Relaxed surfaces of NAl3Ti2 (P63/mmc)

Miller indices refer to the conventional cell with roughly a = 2.9 Å, c = 22.8 Å. A slab's termination, or an adsorbate's site, needn't be the most stable one. Unless it was free, the lattice is the bulk crystal's, which may come from another functional.

A (0001) slab (6 Al, 2 N and 4 Ti atoms), relaxed in r2SCAN with the first 6 atoms held:
12
Lattice="2.9501 0 0 -1.4751 2.5549 0 0 0 35.1811" pbc="T T F"
Al 0 0 6.035
Al 1.475 0.852 8.353
Ti 0 1.703 10.611
N 0 0 11.79
Ti 1.475 0.852 12.968
Al 0 1.703 15.202
Al 0 0 17.481
Al 0 1.703 19.762
Ti 1.475 0.852 21.993
N 0 0 23.159
Ti 0 1.703 24.351
Al 1.475 0.852 26.586

A (0001) slab with Cl added as an adsorbate (42 Al, 1 Cl, 14 N and 28 Ti atoms), relaxed in r2SCAN with the first 42 atoms held:
85
Lattice="-1.4751 7.6646 0 -7.3753 2.5549 0 0 0 35.1811" pbc="T T F"
Al 0 0 6.035
Al -4.425 2.555 6.035
Al -1.475 2.555 6.035
Al -5.9 5.11 6.035
Al -2.95 5.11 6.035
Al -7.375 7.665 6.035
Al -4.425 7.665 6.035
Al -1.475 0.852 8.353
Al -5.9 3.406 8.353
Al -2.95 3.406 8.353
Al -7.375 5.961 8.353
Al -4.425 5.961 8.353
Al -1.475 5.961 8.353
Al -5.9 8.516 8.353
Ti -2.95 1.703 10.611
Ti -7.375 4.258 10.611
Ti -4.425 4.258 10.611
Ti -1.475 4.258 10.611
Ti -5.9 6.813 10.611
Ti -2.95 6.813 10.611
Ti -7.375 9.368 10.611
N 0 0 11.79
N -4.425 2.555 11.79
N -1.475 2.555 11.79
N -5.9 5.11 11.79
N -2.95 5.11 11.79
N -7.375 7.665 11.79
N -4.425 7.665 11.79
Ti -1.475 0.852 12.968
Ti -5.9 3.406 12.968
Ti -2.95 3.406 12.968
Ti -7.375 5.961 12.968
Ti -4.425 5.961 12.968
Ti -1.475 5.961 12.968
Ti -5.9 8.516 12.968
Al -2.95 1.703 15.202
Al -7.375 4.258 15.202
Al -4.425 4.258 15.202
Al -1.475 4.258 15.202
Al -5.9 6.813 15.202
Al -2.95 6.813 15.202
Al -7.375 9.368 15.202
Al -4.424 2.554 17.478
Al -1.475 2.554 17.477
Al -5.9 5.111 17.478
Al -2.951 5.11 17.477
Al -7.375 7.665 17.477
Al -4.425 7.665 17.477
Al -1.476 7.664 17.478
Al -2.949 1.703 19.753
Al -7.373 4.254 19.758
Al -4.43 4.258 19.758
Al -1.475 4.258 19.751
Al -5.901 6.814 19.753
Al -2.951 6.812 19.753
Al -7.373 9.372 19.758
Ti -1.473 0.851 21.984
Ti -5.9 3.406 22.013
Ti -2.956 3.408 21.981
Ti -7.374 5.955 21.981
Ti -4.427 5.959 21.984
Ti -1.471 5.966 21.981
Ti -5.901 8.519 21.984
N -1.474 2.547 23.148
N -2.958 5.113 23.148
N -7.369 7.67 23.148
N -7.368 2.559 23.166
N -4.432 2.559 23.166
N -5.9 5.102 23.166
N -4.425 7.665 23.151
Ti -2.96 1.704 24.331
Ti -1.475 4.258 24.297
Ti -5.896 6.804 24.331
Ti -2.944 6.822 24.331
Ti -7.381 4.259 24.379
Ti -4.422 4.262 24.379
Ti -7.373 9.363 24.379
Al -2.895 3.443 26.538
Al -1.471 5.895 26.538
Al -7.435 5.991 26.538
Al -1.537 0.906 26.555
Al -5.9 3.406 26.645
Al -4.347 5.988 26.555
Al -5.916 8.435 26.555
Cl -5.9 3.406 28.824

A (0001) slab with Cl added as an adsorbate (42 Al, 1 Cl, 14 N and 28 Ti atoms), relaxed in r2SCAN with the first 42 atoms held:
85
Lattice="-1.4751 7.6646 0 -7.3753 2.5549 0 0 0 35.1811" pbc="T T F"
Al 0 0 6.035
Al -4.425 2.555 6.035
Al -1.475 2.555 6.035
Al -5.9 5.11 6.035
Al -2.95 5.11 6.035
Al -7.375 7.665 6.035
Al -4.425 7.665 6.035
Al -1.475 0.852 8.353
Al -5.9 3.406 8.353
Al -2.95 3.406 8.353
Al -7.375 5.961 8.353
Al -4.425 5.961 8.353
Al -1.475 5.961 8.353
Al -5.9 8.516 8.353
Ti -2.95 1.703 10.611
Ti -7.375 4.258 10.611
Ti -4.425 4.258 10.611
Ti -1.475 4.258 10.611
Ti -5.9 6.813 10.611
Ti -2.95 6.813 10.611
Ti -7.375 9.368 10.611
N 0 0 11.79
N -4.425 2.555 11.79
N -1.475 2.555 11.79
N -5.9 5.11 11.79
N -2.95 5.11 11.79
N -7.375 7.665 11.79
N -4.425 7.665 11.79
Ti -1.475 0.852 12.968
Ti -5.9 3.406 12.968
Ti -2.95 3.406 12.968
Ti -7.375 5.961 12.968
Ti -4.425 5.961 12.968
Ti -1.475 5.961 12.968
Ti -5.9 8.516 12.968
Al -2.95 1.703 15.202
Al -7.375 4.258 15.202
Al -4.425 4.258 15.202
Al -1.475 4.258 15.202
Al -5.9 6.813 15.202
Al -2.95 6.813 15.202
Al -7.375 9.368 15.202
Al 0 0 17.48
Al -4.425 2.554 17.477
Al -1.474 2.555 17.477
Al -5.9 5.11 17.477
Al -2.951 5.11 17.477
Al -7.375 7.664 17.477
Al -4.426 7.665 17.477
Al -2.948 1.699 19.752
Al -7.376 4.254 19.758
Al -4.43 4.258 19.752
Al -1.473 4.262 19.752
Al -5.9 6.813 19.751
Al -2.946 6.814 19.758
Al -7.378 9.371 19.758
Ti -1.472 0.85 21.997
Ti -5.903 3.405 21.997
Ti -2.95 3.406 21.974
Ti -7.376 5.956 21.98
Ti -4.42 5.964 21.98
Ti -1.475 5.965 21.997
Ti -5.905 8.519 21.98
N 0 0 23.178
N -4.428 2.551 23.151
N -1.47 2.554 23.151
N -5.903 5.105 23.154
N -2.952 5.115 23.151
N -7.378 7.669 23.154
N -4.42 7.664 23.154
Ti -2.954 1.708 24.324
Ti -4.419 4.259 24.324
Ti -1.477 4.253 24.324
Ti -5.9 6.813 24.307
Ti -7.374 4.261 24.38
Ti -2.953 6.813 24.38
Ti -7.374 9.366 24.38
Al -7.364 5.985 26.548
Al -4.451 5.959 26.548
Al -5.885 8.495 26.548
Al -1.5 0.872 26.573
Al -5.871 3.418 26.573
Al -2.95 3.406 26.57
Al -1.48 5.93 26.573
Cl 0 0 28.465

A (0001) slab with Cl added as an adsorbate (42 Al, 1 Cl, 14 N and 28 Ti atoms), relaxed in r2SCAN with the first 42 atoms held:
85
Lattice="-1.4751 7.6646 0 -7.3753 2.5549 0 0 0 35.1811" pbc="T T F"
Al -1.475 0.852 6.098
Al -5.9 3.406 6.098
Al -2.95 3.406 6.098
Al -7.375 5.961 6.098
Al -4.425 5.961 6.098
Al -1.475 5.961 6.098
Al -5.9 8.516 6.098
Ti -2.95 1.703 8.331
Ti -7.375 4.258 8.331
Ti -4.425 4.258 8.331
Ti -1.475 4.258 8.331
Ti -5.9 6.813 8.331
Ti -2.95 6.813 8.331
Ti -7.375 9.368 8.331
N 0 0 9.524
N -4.425 2.555 9.524
N -1.475 2.555 9.524
N -5.9 5.11 9.524
N -2.95 5.11 9.524
N -7.375 7.665 9.524
N -4.425 7.665 9.524
Ti -1.475 0.852 10.691
Ti -5.9 3.406 10.691
Ti -2.95 3.406 10.691
Ti -7.375 5.961 10.691
Ti -4.425 5.961 10.691
Ti -1.475 5.961 10.691
Ti -5.9 8.516 10.691
Al -2.95 1.703 12.924
Al -7.375 4.258 12.924
Al -4.425 4.258 12.924
Al -1.475 4.258 12.924
Al -5.9 6.813 12.924
Al -2.95 6.813 12.924
Al -7.375 9.368 12.924
Al 0 0 15.202
Al -4.425 2.555 15.202
Al -1.475 2.555 15.202
Al -5.9 5.11 15.202
Al -2.95 5.11 15.202
Al -7.375 7.665 15.202
Al -4.425 7.665 15.202
Al -2.95 1.703 17.477
Al -7.375 4.258 17.475
Al -4.425 4.258 17.475
Al -1.475 4.259 17.477
Al -5.9 6.813 17.475
Al -2.95 6.813 17.477
Al -7.376 9.368 17.477
Ti -1.473 0.853 19.712
Ti -5.9 3.408 19.712
Ti -2.952 3.408 19.712
Ti -7.374 5.96 19.712
Ti -4.426 5.961 19.712
Ti -1.475 5.961 19.711
Ti -5.901 8.514 19.712
N -7.37 2.556 20.889
N -4.425 2.551 20.885
N -1.478 2.557 20.885
N -5.9 5.11 20.893
N -2.954 5.114 20.889
N -7.377 7.66 20.889
N -4.422 7.666 20.885
Ti -2.95 1.703 22.066
Ti -4.425 4.248 22.066
Ti -7.384 4.263 22.066
Ti -1.484 4.257 22.063
Ti -5.892 6.818 22.066
Ti -2.946 6.821 22.063
Ti -7.37 9.36 22.063
Al -1.52 0.869 24.343
Al -5.96 3.415 24.28
Al -2.943 3.359 24.343
Al -4.403 5.905 24.28
Al -7.338 6.009 24.28
Al -1.475 5.961 24.298
Al -5.862 8.546 24.343
Al -4.657 2.663 26.606
Al -1.265 2.701 26.606
Al -5.9 5.11 26.627
Al -2.907 5.068 26.596
Al -4.403 7.41 26.606
Al -1.533 7.648 26.596
Al -7.361 7.723 26.596
Cl -2.95 1.703 28.213

A (0001) slab with OH added as an adsorbate (42 Al, 1 H, 14 N, 1 O and 28 Ti atoms), relaxed in r2SCAN with the first 42 atoms held:
86
Lattice="-1.4751 7.6646 0 -7.3753 2.5549 0 0 0 35.1811" pbc="T T F"
Al -1.475 0.852 6.098
Al -5.9 3.406 6.098
Al -2.95 3.406 6.098
Al -7.375 5.961 6.098
Al -4.425 5.961 6.098
Al -1.475 5.961 6.098
Al -5.9 8.516 6.098
Ti -2.95 1.703 8.331
Ti -7.375 4.258 8.331
Ti -4.425 4.258 8.331
Ti -1.475 4.258 8.331
Ti -5.9 6.813 8.331
Ti -2.95 6.813 8.331
Ti -7.375 9.368 8.331
N 0 0 9.524
N -4.425 2.555 9.524
N -1.475 2.555 9.524
N -5.9 5.11 9.524
N -2.95 5.11 9.524
N -7.375 7.665 9.524
N -4.425 7.665 9.524
Ti -1.475 0.852 10.691
Ti -5.9 3.406 10.691
Ti -2.95 3.406 10.691
Ti -7.375 5.961 10.691
Ti -4.425 5.961 10.691
Ti -1.475 5.961 10.691
Ti -5.9 8.516 10.691
Al -2.95 1.703 12.924
Al -7.375 4.258 12.924
Al -4.425 4.258 12.924
Al -1.475 4.258 12.924
Al -5.9 6.813 12.924
Al -2.95 6.813 12.924
Al -7.375 9.368 12.924
Al 0 0 15.202
Al -4.425 2.555 15.202
Al -1.475 2.555 15.202
Al -5.9 5.11 15.202
Al -2.95 5.11 15.202
Al -7.375 7.665 15.202
Al -4.425 7.665 15.202
Al -2.959 1.703 17.474
Al -7.383 4.256 17.475
Al -4.434 4.256 17.476
Al -1.485 4.257 17.474
Al -5.91 6.812 17.471
Al -2.959 6.813 17.474
Al -7.386 9.368 17.475
Ti -1.484 0.852 19.708
Ti -5.912 3.404 19.713
Ti -2.961 3.406 19.705
Ti -7.389 5.959 19.705
Ti -4.437 5.959 19.704
Ti -1.489 5.963 19.709
Ti -5.913 8.517 19.703
N -4.436 2.548 20.88
N -1.483 2.557 20.883
N -5.912 5.105 20.879
N -2.968 5.11 20.88
N -7.39 7.667 20.876
N -4.435 7.664 20.874
N -1.485 7.665 20.888
Ti -5.914 6.813 22.044
Ti -2.954 1.699 22.058
Ti -4.439 4.245 22.066
Ti -7.386 4.259 22.08
Ti -1.491 4.266 22.062
Ti -2.967 6.817 22.071
Ti -7.384 9.363 22.08
Al -4.495 5.938 24.239
Al -1.463 0.849 24.324
Al -5.931 3.372 24.33
Al -2.927 3.399 24.279
Al -7.4 6.016 24.28
Al -1.505 5.995 24.329
Al -5.877 8.48 24.284
Al -4.369 4.218 26.462
Al -3.297 6.693 26.485
Al -2.942 1.696 26.595
Al -7.392 4.302 26.609
Al -1.499 4.298 26.603
Al -6.043 6.79 26.578
Al -7.329 9.342 26.603
O -6.816 2.869 27.746
H -1.497 7.64 28.442

A (0001) slab with OH added as an adsorbate (42 Al, 1 H, 14 N, 1 O and 28 Ti atoms), relaxed in r2SCAN with the first 42 atoms held:
86
Lattice="-1.4751 7.6646 0 -7.3753 2.5549 0 0 0 35.1811" pbc="T T F"
Al -1.475 0.852 6.098
Al -5.9 3.406 6.098
Al -2.95 3.406 6.098
Al -7.375 5.961 6.098
Al -4.425 5.961 6.098
Al -1.475 5.961 6.098
Al -5.9 8.516 6.098
Ti -2.95 1.703 8.331
Ti -7.375 4.258 8.331
Ti -4.425 4.258 8.331
Ti -1.475 4.258 8.331
Ti -5.9 6.813 8.331
Ti -2.95 6.813 8.331
Ti -7.375 9.368 8.331
N 0 0 9.524
N -4.425 2.555 9.524
N -1.475 2.555 9.524
N -5.9 5.11 9.524
N -2.95 5.11 9.524
N -7.375 7.665 9.524
N -4.425 7.665 9.524
Ti -1.475 0.852 10.691
Ti -5.9 3.406 10.691
Ti -2.95 3.406 10.691
Ti -7.375 5.961 10.691
Ti -4.425 5.961 10.691
Ti -1.475 5.961 10.691
Ti -5.9 8.516 10.691
Al -2.95 1.703 12.924
Al -7.375 4.258 12.924
Al -4.425 4.258 12.924
Al -1.475 4.258 12.924
Al -5.9 6.813 12.924
Al -2.95 6.813 12.924
Al -7.375 9.368 12.924
Al 0 0 15.202
Al -4.425 2.555 15.202
Al -1.475 2.555 15.202
Al -5.9 5.11 15.202
Al -2.95 5.11 15.202
Al -7.375 7.665 15.202
Al -4.425 7.665 15.202
Al -2.949 1.719 17.475
Al -7.374 4.272 17.475
Al -4.424 4.272 17.475
Al -1.476 4.273 17.475
Al -5.9 6.828 17.471
Al -2.949 6.829 17.475
Al -7.376 9.383 17.476
Ti -1.472 0.871 19.71
Ti -5.9 3.422 19.711
Ti -2.95 3.425 19.705
Ti -7.376 5.978 19.704
Ti -4.423 5.979 19.704
Ti -1.476 5.981 19.711
Ti -5.9 8.536 19.704
N -7.375 2.573 20.889
N -4.424 2.567 20.882
N -1.47 2.577 20.882
N -5.899 5.125 20.879
N -2.955 5.13 20.882
N -7.378 7.684 20.879
N -4.422 7.685 20.879
Ti -5.9 6.831 22.045
Ti -2.941 1.725 22.063
Ti -7.37 4.28 22.076
Ti -4.426 4.267 22.063
Ti -1.482 4.283 22.063
Ti -2.955 6.834 22.076
Ti -7.374 9.38 22.077
Al -1.447 0.872 24.321
Al -5.912 3.401 24.321
Al -2.95 3.425 24.294
Al -7.372 6.035 24.272
Al -4.472 5.955 24.272
Al -1.49 6.002 24.321
Al -5.853 8.505 24.271
Al -7.364 4.38 26.538
Al -3.045 6.792 26.539
Al -7.288 9.324 26.536
Al -2.957 1.715 26.56
Al -4.427 4.288 26.561
Al -1.464 4.274 26.561
Al -5.899 6.831 26.584
O -7.371 2.573 27.531
H -7.371 2.575 28.499

A (0001) slab with OH added as an adsorbate (42 Al, 1 H, 14 N, 1 O and 28 Ti atoms), relaxed in r2SCAN with the first 42 atoms held:
86
Lattice="-1.4751 7.6646 0 -7.3753 2.5549 0 0 0 35.1811" pbc="T T F"
Al 0 0 6.035
Al -4.425 2.555 6.035
Al -1.475 2.555 6.035
Al -5.9 5.11 6.035
Al -2.95 5.11 6.035
Al -7.375 7.665 6.035
Al -4.425 7.665 6.035
Al -1.475 0.852 8.353
Al -5.9 3.406 8.353
Al -2.95 3.406 8.353
Al -7.375 5.961 8.353
Al -4.425 5.961 8.353
Al -1.475 5.961 8.353
Al -5.9 8.516 8.353
Ti -2.95 1.703 10.611
Ti -7.375 4.258 10.611
Ti -4.425 4.258 10.611
Ti -1.475 4.258 10.611
Ti -5.9 6.813 10.611
Ti -2.95 6.813 10.611
Ti -7.375 9.368 10.611
N 0 0 11.79
N -4.425 2.555 11.79
N -1.475 2.555 11.79
N -5.9 5.11 11.79
N -2.95 5.11 11.79
N -7.375 7.665 11.79
N -4.425 7.665 11.79
Ti -1.475 0.852 12.968
Ti -5.9 3.406 12.968
Ti -2.95 3.406 12.968
Ti -7.375 5.961 12.968
Ti -4.425 5.961 12.968
Ti -1.475 5.961 12.968
Ti -5.9 8.516 12.968
Al -2.95 1.703 15.202
Al -7.375 4.258 15.202
Al -4.425 4.258 15.202
Al -1.475 4.258 15.202
Al -5.9 6.813 15.202
Al -2.95 6.813 15.202
Al -7.375 9.368 15.202
Al -4.442 2.546 17.479
Al -1.492 2.546 17.479
Al -5.918 5.1 17.477
Al -2.967 5.101 17.478
Al -7.392 7.656 17.477
Al -4.442 7.656 17.48
Al -1.492 7.656 17.477
Al -2.983 1.689 19.754
Al -7.408 4.236 19.754
Al -4.46 4.24 19.761
Al -1.514 4.239 19.752
Al -5.934 6.791 19.752
Al -2.989 6.794 19.754
Al -7.409 9.352 19.752
Ti -1.513 0.831 21.979
Ti -5.941 3.383 21.991
Ti -2.986 3.385 21.99
Ti -7.415 5.94 21.984
Ti -4.465 5.944 21.991
Ti -1.513 5.942 21.984
Ti -5.938 8.495 21.984
N -4.461 2.527 23.162
N -1.515 2.535 23.155
N -5.946 5.09 23.162
N -2.984 5.095 23.161
N -7.414 7.644 23.152
N -4.463 7.642 23.155
N -1.512 7.645 23.156
Ti -2.985 1.669 24.346
Ti -7.426 4.242 24.348
Ti -4.463 4.237 24.322
Ti -1.507 4.243 24.347
Ti -2.978 6.802 24.348
Ti -5.946 6.796 24.35
Ti -7.413 9.338 24.35
Al -1.511 0.831 26.599
Al -5.945 3.397 26.557
Al -2.986 3.369 26.551
Al -4.451 5.943 26.556
Al -7.474 5.959 26.579
Al -1.469 5.985 26.58
Al -5.922 8.435 26.581
O -4.47 4.244 27.756
H -4.473 4.243 28.734

A (0001) slab (42 Al, 14 N and 28 Ti atoms), relaxed in r2SCAN with the first 42 atoms held:
84
Lattice="-1.4751 7.6646 0 -7.3753 2.5549 0 0 0 35.1811" pbc="T T F"
Al -1.475 0.852 6.098
Al -5.9 3.406 6.098
Al -2.95 3.406 6.098
Al -7.375 5.961 6.098
Al -4.425 5.961 6.098
Al -1.475 5.961 6.098
Al -5.9 8.516 6.098
Ti -2.95 1.703 8.331
Ti -7.375 4.258 8.331
Ti -4.425 4.258 8.331
Ti -1.475 4.258 8.331
Ti -5.9 6.813 8.331
Ti -2.95 6.813 8.331
Ti -7.375 9.368 8.331
N 0 0 9.524
N -4.425 2.555 9.524
N -1.475 2.555 9.524
N -5.9 5.11 9.524
N -2.95 5.11 9.524
N -7.375 7.665 9.524
N -4.425 7.665 9.524
Ti -1.475 0.852 10.691
Ti -5.9 3.406 10.691
Ti -2.95 3.406 10.691
Ti -7.375 5.961 10.691
Ti -4.425 5.961 10.691
Ti -1.475 5.961 10.691
Ti -5.9 8.516 10.691
Al -2.95 1.703 12.924
Al -7.375 4.258 12.924
Al -4.425 4.258 12.924
Al -1.475 4.258 12.924
Al -5.9 6.813 12.924
Al -2.95 6.813 12.924
Al -7.375 9.368 12.924
Al 0 0 15.202
Al -4.425 2.555 15.202
Al -1.475 2.555 15.202
Al -5.9 5.11 15.202
Al -2.95 5.11 15.202
Al -7.375 7.665 15.202
Al -4.425 7.665 15.202
Al -2.929 1.71 17.476
Al -7.354 4.264 17.476
Al -4.404 4.264 17.476
Al -1.454 4.264 17.476
Al -5.879 6.819 17.476
Al -2.929 6.819 17.476
Al -7.354 9.374 17.476
Ti -1.448 0.86 19.708
Ti -5.873 3.415 19.708
Ti -2.923 3.415 19.708
Ti -7.348 5.97 19.708
Ti -4.398 5.97 19.708
Ti -1.448 5.97 19.708
Ti -5.873 8.525 19.708
N -7.348 2.563 20.882
N -4.397 2.563 20.882
N -1.447 2.563 20.882
N -5.873 5.118 20.882
N -2.922 5.118 20.882
N -7.348 7.673 20.882
N -4.397 7.673 20.882
Ti -2.922 1.712 22.067
Ti -7.347 4.267 22.067
Ti -4.397 4.267 22.067
Ti -1.447 4.267 22.067
Ti -5.872 6.822 22.067
Ti -2.922 6.822 22.067
Ti -7.347 9.377 22.067
Al -1.447 0.86 24.3
Al -5.872 3.415 24.3
Al -2.922 3.415 24.3
Al -7.347 5.97 24.3
Al -4.397 5.97 24.3
Al -1.446 5.97 24.3
Al -5.872 8.525 24.3
Al -2.921 1.712 26.581
Al -7.347 4.267 26.581
Al -4.397 4.267 26.581
Al -1.446 4.267 26.581
Al -5.871 6.822 26.581
Al -2.921 6.822 26.581
Al -7.347 9.377 26.581
